Relaxed structures: amorphous Hf60Zr33Sr7 oxide

A learned potential made each cell by melting and quenching, and DFT then relaxed it at 0 K.

A cell of the glass, with its volume free (Hf20O64Sr2Zr11), relaxed in r2SCAN+rVV10:
97
Lattice="10.6526 0 0 0 10.6526 0 0 0 10.6526" pbc="T T T"
Hf 1.877 1.983 0.139
O 6.813 4.55 0.23
O 10.372 1.02 0.38
Zr 7.928 6.254 0.37
O 7.649 8.226 0.393
O 4.896 8.357 0.479
Hf 4.913 3.883 0.724
O 0.307 3.456 0.939
Hf 3.362 6.963 0.881
O 9.8 5.869 1.005
O 2.608 0.176 1.183
O 10.311 8.748 1.264
Hf 6.682 0.951 1.438
O 4.837 2.025 1.586
O 8.051 2.409 2.003
O 6.579 6.468 1.967
O 1.757 7.572 2.006
O 3.569 5.055 2.059
Zr 6.292 8.534 2.051
O 7.885 10.112 2.076
Hf 10.103 2.142 2.203
Hf 1.267 9.592 2.284
O 2.032 2.36 2.414
O 5.835 4.064 2.627
Zr 10.512 6.925 2.587
O 5.365 10.424 2.615
O 4.222 7.529 2.733
O 10.525 0.336 2.913
Zr 3.715 0.964 3.05
O 8.689 7.767 3.16
Hf 5.127 5.873 3.387
Hf 2.486 4.014 3.631
Hf 7.486 3.676 3.665
O 8.81 5.251 3.662
O 0.869 5.414 3.657
O 2.588 10.131 3.72
O 0.377 8.571 3.892
Hf 9.191 9.706 3.917
O 9.456 2.837 4.056
O 6.236 7.975 4.146
O 3.856 2.486 4.423
O 7.583 0.174 4.633
O 3.814 5.091 4.787
O 6.476 5.224 4.814
Hf 7.841 6.801 4.798
Hf 10.175 4.488 5.071
Sr 2.726 8.061 5.081
O 1.348 3.574 5.236
O 6.929 2.734 5.346
O 9.955 0.143 5.571
O 8.607 8.567 5.576
O 4.507 9.839 5.742
Zr 6.503 9.441 5.751
Zr 4.929 3.482 6.026
Hf 8.475 1.442 6.201
O 9.15 5.889 6.155
O 9.864 3.14 6.598
O 6.808 7.57 6.698
O 1.673 1.026 6.799
O 0.081 8.062 7.049
O 4.974 1.697 7.146
O 7.2 0.116 7.152
Hf 3.511 0.21 7.178
Hf 1.194 2.941 7.173
O 3.165 3.496 7.172
Hf 0.314 10.107 7.237
O 2.234 9.256 7.336
O 5.39 4.71 7.638
Hf 8.831 7.413 7.644
O 3.119 6.769 7.834
O 9.701 0.898 7.937
O 7.667 2.457 8.066
O 1.192 4.833 8.104
O 4.8 9.938 8.472
Zr 3.261 4.959 8.645
Zr 6.209 0.991 8.747
Sr 5.433 7.521 8.653
Zr 1.369 7.655 8.709
O 8.44 8.999 8.711
Hf 6.95 4.2 8.877
O 7.51 6.213 8.963
O 0.694 2.665 9.219
O 10.147 6.689 9.157
O 2.873 0.869 9.319
O 0.314 9.502 9.253
Hf 9.371 2.077 9.447
O 8.998 4.075 9.541
O 5.66 2.779 9.697
Zr 0.217 4.876 9.995
O 7.945 0.831 10.248
O 4.517 5.703 10.22
O 1.907 6.027 10.229
O 2.648 8.426 10.162
Hf 3.823 10.028 10.334
O 3.065 3.496 10.373
Zr 9.219 9.63 10.457
O 5.672 0.15 10.58

A cell of the glass, with its volume free (Hf20O65Sr3Zr11), relaxed in r2SCAN+rVV10:
99
Lattice="10.8087 0 0 0 10.8087 0 0 0 10.8087" pbc="T T T"
Zr 1.586 2.063 0.001
O 5.154 7.933 0.033
O 8.562 7.654 0.112
Hf 6.923 9.084 0.375
Hf 8.593 1.53 0.52
Hf 3.723 4.271 0.637
Zr 7.053 4.614 0.617
O 10.585 0.715 0.841
Zr 5.239 1.363 0.844
O 2.316 9.19 1.174
O 3.064 6.141 1.267
O 5.426 10.189 1.331
O 1.807 3.815 1.364
O 8 10.639 1.495
O 6.863 2.671 1.562
O 10.492 8.862 1.604
O 5.411 4.967 1.824
O 9.576 2.719 1.942
O 1.929 1.294 1.984
O 4.163 2.786 2.012
O 8.038 5.387 2.183
Zr 9.122 7.407 2.185
O 7.119 8.252 2.303
O 10.429 5.84 2.468
Zr 1.653 5.339 2.783
Hf 0.111 1.373 2.852
Hf 1.262 9.002 2.866
O 5.498 1.119 3.161
Sr 4.856 6.986 3.154
Zr 6.63 10.192 3.151
Hf 5.725 3.494 3.368
Zr 9.321 4.247 3.427
Zr 3.409 1.367 3.592
O 1.67 7.278 3.614
O 2.682 10.183 3.7
O 3.264 5.093 3.903
O 0.126 10.447 3.852
O 9.501 8.098 4.143
O 0.517 4.305 4.248
O 5.266 9.214 4.233
O 1.543 1.772 4.415
O 7.422 3.028 4.37
O 9.815 2.257 4.495
O 4.31 2.931 4.659
O 7.887 10.724 4.677
O 5.839 5.223 4.768
O 8.822 5.422 4.935
Hf 1.539 10.614 5.455
O 3.548 0.601 5.649
Sr 0.202 6.475 5.627
Zr 8.162 1.687 5.664
O 7.058 7.982 5.8
Zr 0.593 2.927 5.904
Hf 4.01 4.69 5.866
Hf 8.829 8.943 5.852
Hf 4.617 9.734 6.018
Hf 7.323 6.025 6.075
O 2.637 9.091 6.198
O 2.95 6.289 6.333
O 10.789 9.677 6.46
O 2.241 3.764 6.848
O 1.241 1.133 6.944
O 9.769 2.02 6.958
O 10.615 4.406 7.051
O 8.516 10.601 7.102
O 9.143 7.4 7.24
O 5.544 0.144 7.315
O 4.79 3.431 7.295
O 5.676 5.811 7.383
O 7.955 4.672 7.517
O 4.679 8.363 7.507
O 7.275 2.239 7.66
Hf 2.695 7.734 7.683
Hf 10.49 0.261 8.048
Sr 3.435 1.64 7.969
O 0.937 6.729 8.033
Hf 6.221 4.004 8.436
Hf 7.128 0.252 8.456
Zr 9.284 3.413 8.503
Hf 1.243 4.708 8.522
Hf 5.634 7.284 8.902
O 6.878 9.035 9.133
O 3.665 6.571 9.186
Hf 9.98 7.204 9.236
O 10.175 9.324 9.175
O 0.37 2.92 9.252
O 2.405 8.979 9.321
O 9.071 1.086 9.352
O 10.121 5.218 9.419
O 1.168 0.451 9.516
O 2.639 3.878 9.754
O 6.642 5.719 9.765
O 8.113 3.353 10.186
O 6.7 0.806 10.327
O 5.353 3.531 10.315
O 0.795 7.459 10.522
O 3.521 1.473 10.565
Hf 0.686 9.595 10.654
Hf 3.039 7.719 10.79

A cell of the glass, with its volume free (Hf20O64Sr2Zr11), relaxed in r2SCAN+rVV10:
97
Lattice="10.7373 0 0 0 10.7373 0 0 0 10.7373" pbc="T T T"
O 0.652 0.759 0.315
O 7.225 4.037 0.265
Hf 0.774 5.179 0.295
Hf 6.344 10.109 0.274
O 2.824 4.606 0.37
Zr 9.484 10.506 0.392
Hf 2.667 0.179 0.763
O 9.965 6.584 0.889
O 4.278 8.073 0.859
O 7.765 0.634 1.228
Zr 3.965 6.068 1.335
O 1.827 6.68 1.283
O 4.608 10.638 1.31
Zr 7.073 2.552 1.6
O 5.174 2.726 1.642
Hf 7.85 5.769 1.683
O 0.419 4.12 1.816
Hf 0.497 8.079 1.823
O 6.508 8.985 1.974
O 2.668 1.669 2.118
O 5.879 5.734 2.123
O 2.048 9.479 2.113
O 9.718 9.66 2.283
O 8.413 3.956 2.505
Sr 0.422 1.897 2.681
O 8.403 7.253 2.822
Zr 4.44 9.104 2.777
O 3.561 4.699 2.961
O 3.999 7.208 3.205
Hf 3.97 2.713 3.254
Hf 7.936 9.046 3.457
O 6.995 2.13 3.666
O 0.637 7.588 3.774
Sr 1.322 5.006 4.1
Hf 5.07 5.676 4.137
O 5.919 9.685 4.255
O 7.102 5.318 4.408
O 4.486 1.151 4.587
O 10.04 2.685 4.585
Zr 8.227 3.591 4.559
O 8.353 0.049 4.666
O 2.427 2.794 4.69
O 3.284 9.41 4.72
O 1.039 0.494 4.914
O 5.167 3.685 4.858
Zr 1.174 9.097 4.942
Zr 6.496 0.868 5.241
O 8.158 8.046 5.3
O 5.664 7.185 5.387
O 3.566 5.516 5.653
Hf 9.862 1.003 5.838
Zr 2.813 1.12 5.751
O 10.193 9.625 5.864
O 8.01 2.194 6.103
O 8.927 4.97 6.108
Hf 4.856 8.941 6.072
Hf 7.391 6.35 6.161
O 0.822 5.36 6.603
O 1.653 8.293 6.707
O 6.524 9.887 6.741
Zr 4.603 3.878 6.793
Hf 8.51 9.124 6.965
O 5.88 1.813 7.124
Zr 2.472 6.38 7.136
O 3.884 10.508 7.055
O 6.117 5.141 7.307
O 3.316 2.281 7.421
O 10.369 2.474 7.416
O 8.811 0.314 7.519
O 4.222 7.696 7.531
Hf 10.099 4.487 7.661
O 7.885 7.288 7.928
O 1.066 0.205 7.961
O 3.226 4.798 8.093
O 9.995 8.5 8.235
Hf 7.796 1.918 8.272
Hf 4.704 0.854 8.531
O 8.185 3.873 8.514
Hf 1.146 9.016 8.613
Hf 0.46 1.666 9.148
O 5.192 3.389 9.067
O 2.114 7.19 9.065
O 10.246 5.72 9.256
Hf 6.522 5.008 9.394
O 5.203 9.668 9.388
O 1.073 3.556 9.487
O 6.496 1.067 9.638
Hf 3.244 3.499 9.588
Zr 4.017 7.985 9.561
O 9.299 1.428 9.776
Hf 9.173 7.423 9.784
O 3.201 1.471 9.884
O 2.631 9.577 9.891
O 4.85 6.068 10.065
O 8.114 9.261 10.28
O 7.535 6.481 10.498
O 10.736 8.851 10.567

A cell of the glass, with its volume free (Hf20O64Sr2Zr11), relaxed in r2SCAN+rVV10:
97
Lattice="10.7758 0 0 0 10.7758 0 0 0 10.7758" pbc="T T T"
Hf 6.585 1.845 0.029
Hf 0.921 10.038 0.069
O 6.665 5.003 0.302
O 10.741 1.098 0.444
Zr 2.672 7.349 0.405
O 1.141 6.109 0.736
O 9.678 9.5 0.737
Hf 4.418 10.177 0.764
Hf 5.671 6.691 0.892
O 7.309 7.815 1.016
Sr 3.022 2.927 1.078
O 6.538 0.066 1.186
O 2.466 0.2 1.16
Hf 10.281 7.544 1.248
O 8.139 2.45 1.275
O 1.359 8.588 1.437
O 3.767 5.692 1.523
O 4.298 8.232 1.473
O 5.579 2.73 1.691
Hf 7.206 4.117 2.06
Zr 9.802 1.286 2.322
O 8.783 5.249 2.643
O 4.441 0.153 2.686
O 6.094 5.842 2.792
O 0.399 6.707 2.929
Zr 6.334 1.119 2.969
O 0.371 0.122 3.119
O 9.201 8.236 3.121
O 10.281 2.962 3.218
Hf 2.36 10.77 3.28
O 8.27 0.367 3.37
Hf 3.943 5.431 3.517
Zr 10.694 4.908 3.643
O 2.491 1.926 3.68
O 2.104 4.638 3.721
Hf 7.906 6.782 3.788
O 6.96 3.022 3.886
O 1.798 8.867 4.049
Hf 10.751 8.044 4.459
O 6.134 0.105 4.641
O 4.419 3.856 4.697
O 4.163 6.958 4.717
O 9.585 6.271 4.888
O 7.088 8.22 5.018
Hf 2.422 3.101 5.275
O 6.946 5.677 5.252
Zr 8.044 10.119 5.274
O 3.051 10.512 5.392
O 0.389 4.13 5.552
Zr 6.337 3.785 5.713
O 1.278 6.961 5.678
Zr 2.883 8.372 5.7
O 8.758 1.138 6.009
O 9.767 9.084 5.993
Hf 4.911 0.252 6.164
Hf 5.743 7.076 6.203
O 0.933 1.67 6.288
O 4.831 8.99 6.371
Zr 9.934 2.717 6.52
O 3.45 1.875 6.634
O 5.823 2.028 6.786
O 2.692 4.526 6.839
O 8.06 3.55 6.853
Hf 0.92 5.53 7.005
O 6.902 10.447 7.025
O 5.472 5.058 7.209
O 1.644 9.116 7.181
O 3.736 7.166 7.322
Hf 2.015 0.345 7.373
Hf 7.583 1.397 7.818
O 10.225 6.582 7.981
O 6.321 7.516 8.033
Hf 10.448 8.619 8.121
O 4.073 10.73 8.079
O 0.018 3.967 8.186
O 9.496 1.855 8.349
Hf 3.818 5.402 8.372
Hf 4.327 2.134 8.599
Zr 4.642 8.674 8.595
Sr 7.743 5.637 8.76
O 0.522 10.635 8.844
O 1.894 5.979 8.851
O 2.25 1.725 8.967
O 6.393 2.697 9.035
O 8.703 8.842 8.96
Zr 0.343 2.131 9.506
O 3.864 3.794 9.546
O 7.673 0.541 9.692
Zr 0.228 5.389 9.921
O 4.419 6.778 9.904
O 0.505 8.151 9.931
O 3.052 9.175 10.095
O 5.76 9.287 10.111
O 4.639 1.207 10.404
Hf 7.807 9.448 10.609
O 9.394 6.215 10.722
O 0.709 3.61 10.771

A cell of the glass, with its volume free (Hf20O65Sr3Zr11), relaxed in r2SCAN+rVV10:
99
Lattice="10.8501 0 0 0 10.8501 0 0 0 10.8501" pbc="T T T"
Zr 9.254 1.064 0.042
Hf 8.769 4.119 0.096
O 7.753 10.208 0.07
O 7.578 2.392 0.213
Hf 0.209 7.141 0.186
Hf 5.703 0.259 0.416
O 4.123 9.861 0.371
O 5.526 5.16 0.773
O 1.593 8.605 0.86
O 5.025 1.974 1.044
Sr 2.28 2.748 1.086
O 10.16 2.695 1.195
O 5.846 7.568 1.175
O 9.442 7.916 1.195
Hf 3.866 8.077 1.342
O 1.763 0.409 1.702
O 8.328 5.348 1.677
O 9.708 0.005 1.825
O 0.186 6 1.941
Hf 8.301 9.39 2.106
O 6.474 10.395 2.173
Hf 6.438 5.744 2.437
O 2.951 6.783 2.572
Hf 0.695 9.875 2.776
O 8.19 1.905 3.061
Hf 9.431 6.692 3.078
O 4.421 9.154 3.07
Hf 10.083 2.066 3.154
O 2.519 3.824 3.223
O 7.548 7.583 3.152
O 6.02 3.955 3.306
Zr 1.529 5.437 3.387
O 9.953 8.701 3.56
O 5.25 6.407 3.92
O 1.946 8.978 3.944
O 10.677 3.819 3.97
O 0.238 0.526 4.066
Hf 5.976 10.101 4.119
O 7.973 10.063 4.185
Hf 6.946 2.65 4.393
O 8.209 5.442 4.371
Zr 3.755 7.78 4.415
O 10.802 6.281 4.68
O 5.682 1.063 4.805
O 2.538 6.12 5.102
Sr 3.953 4.072 5.225
Zr 6.84 6.832 5.323
O 5.638 8.524 5.34
O 8.681 2.813 5.551
Hf 9.746 4.661 5.652
Zr 9.238 9.616 5.733
Sr 2.076 0.045 5.8
O 5.949 3.154 6.131
O 8.556 7.69 6.05
O 3.04 8.533 6.168
O 5.688 5.701 6.383
Hf 1.34 7.191 6.367
O 0.29 8.873 6.439
O 10.337 0.359 6.789
O 3.428 1.977 6.752
O 7.338 10.741 6.889
O 10.628 3.399 7.041
O 4.423 10.479 7.138
Zr 5.662 1.272 7.199
O 8.281 5.315 7.191
O 10.813 5.949 7.275
Hf 9.203 1.986 7.511
Hf 6.507 4.38 7.713
O 9.02 9.085 7.837
O 7.391 2.475 7.932
O 2.31 4.447 7.91
O 2.481 7.134 8.032
Hf 9.199 7.014 8.131
Zr 3.779 8.879 8.066
Zr 10.772 9.978 8.488
Zr 3.026 2.582 8.626
O 5.122 2.912 8.62
O 2.046 9.875 8.683
Hf 0.336 4.31 8.81
O 5.124 5.578 8.795
O 5.663 8.55 8.814
Hf 7.352 9.79 8.817
O 9.01 0.433 8.964
O 10.725 8.03 9.248
O 6.016 0.429 9.261
Hf 3.139 5.692 9.315
O 9.606 2.976 9.4
O 7.803 7.579 9.444
O 1.236 2.731 9.56
O 7.194 4.699 9.783
O 9.778 5.609 9.858
O 3.254 1.154 10.059
Zr 6.058 6.805 10.123
O 0.207 0.042 10.296
O 3.583 3.926 10.316
O 1.38 5.619 10.293
O 3.891 7.319 10.306
Zr 5.583 3.414 10.626
Hf 2.177 10.525 10.735

A cell of the glass, with its volume free (Hf20O64Sr2Zr11), relaxed in r2SCAN+rVV10:
97
Lattice="10.6011 0 0 0 10.6011 0 0 0 10.6011" pbc="T T T"
O 5.337 7.103 0.021
O 3.74 10.314 0.138
Hf 1.377 3.151 0.32
O 9.961 9.801 0.393
Hf 1.938 6.652 0.6
O 7.471 8.368 0.601
Hf 5.242 9.007 0.602
Hf 4.891 4.233 0.675
O 1.498 0.982 0.813
O 10.198 2.535 1.106
Hf 8.258 2.98 1.269
O 3.205 3.236 1.315
Zr 9.385 8.012 1.321
O 6.283 0 1.386
O 6.823 4.974 1.408
O 1.972 8.728 1.369
O 0.198 6.688 1.631
O 8.553 0.842 1.871
Zr 0.02 0.618 2.149
O 1.036 4.34 2.227
Sr 3.767 0.961 2.319
O 4.69 8.746 2.45
O 6.575 2.57 2.473
O 2.572 6.553 2.619
O 4.739 4.728 2.685
O 10.182 9.223 2.927
O 8.783 4.041 3.031
O 8.755 6.95 3.037
Hf 6.968 0.582 3.213
Zr 2.825 4.419 3.169
Hf 10.258 5.508 3.228
O 1.713 0.014 3.423
Zr 1.841 8.394 3.363
Hf 6.556 4.443 3.574
O 10.423 1.856 3.786
O 2.818 2.542 3.91
O 7.311 9.194 3.86
Hf 5.464 8.199 4.207
O 5.338 0.537 4.373
O 6.196 6.35 4.413
O 0.443 7.16 4.481
Hf 9.101 8.443 4.572
O 7.837 1.666 4.718
O 3.372 8.554 4.68
Hf 1.512 1.476 4.904
O 0.193 4.529 4.947
Hf 9.292 3.061 5.064
O 5.453 3.343 5.092
O 2.998 5.132 5.08
O 7.861 4.507 5.275
O 9.834 9.808 5.833
Hf 6.097 1.48 6.063
O 2.057 0.103 6.181
Zr 1.475 6 6.235
O 8.431 7.493 6.186
O 5.392 8.42 6.171
O 10.445 1.948 6.388
Hf 4.005 3.986 6.438
O 2.444 2.669 6.523
Zr 7.18 5.984 6.504
O 7.247 10.389 6.46
Zr 3.313 9.225 6.712
O 1.829 7.857 6.832
O 5.285 5.491 7.01
Hf 9.076 0.45 7.18
O 7.813 2.167 7.25
O 4.877 0.186 7.285
O 10.563 5.804 7.489
O 5.246 2.658 7.677
O 2.886 5.334 7.667
Hf 6.364 9.167 7.812
O 8.057 4.793 7.939
Zr 1.399 1.656 7.972
Sr 10.183 8.165 8.05
O 6.759 7.19 8.404
O 4.283 8.339 8.437
O 0.096 0.138 8.497
O 8.296 9.728 8.642
O 2.645 10.573 8.551
Zr 4.438 6.354 8.712
Hf 6.993 3.206 8.825
O 0.218 3.015 9.036
Hf 9.944 4.856 9.09
Zr 4.372 1.06 9.167
O 2.731 2.365 9.407
O 5.847 4.889 9.496
O 6.03 10.227 9.558
O 1.467 7.907 9.677
O 7.93 1.793 10.028
O 9.209 6.726 10.061
Zr 1.66 9.854 10.218
O 5.44 2.508 10.303
O 8.33 4.237 10.257
O 0.906 5.082 10.331
Hf 7.214 6.284 10.277
O 3.476 5.502 10.457
Hf 7.917 10.497 10.567
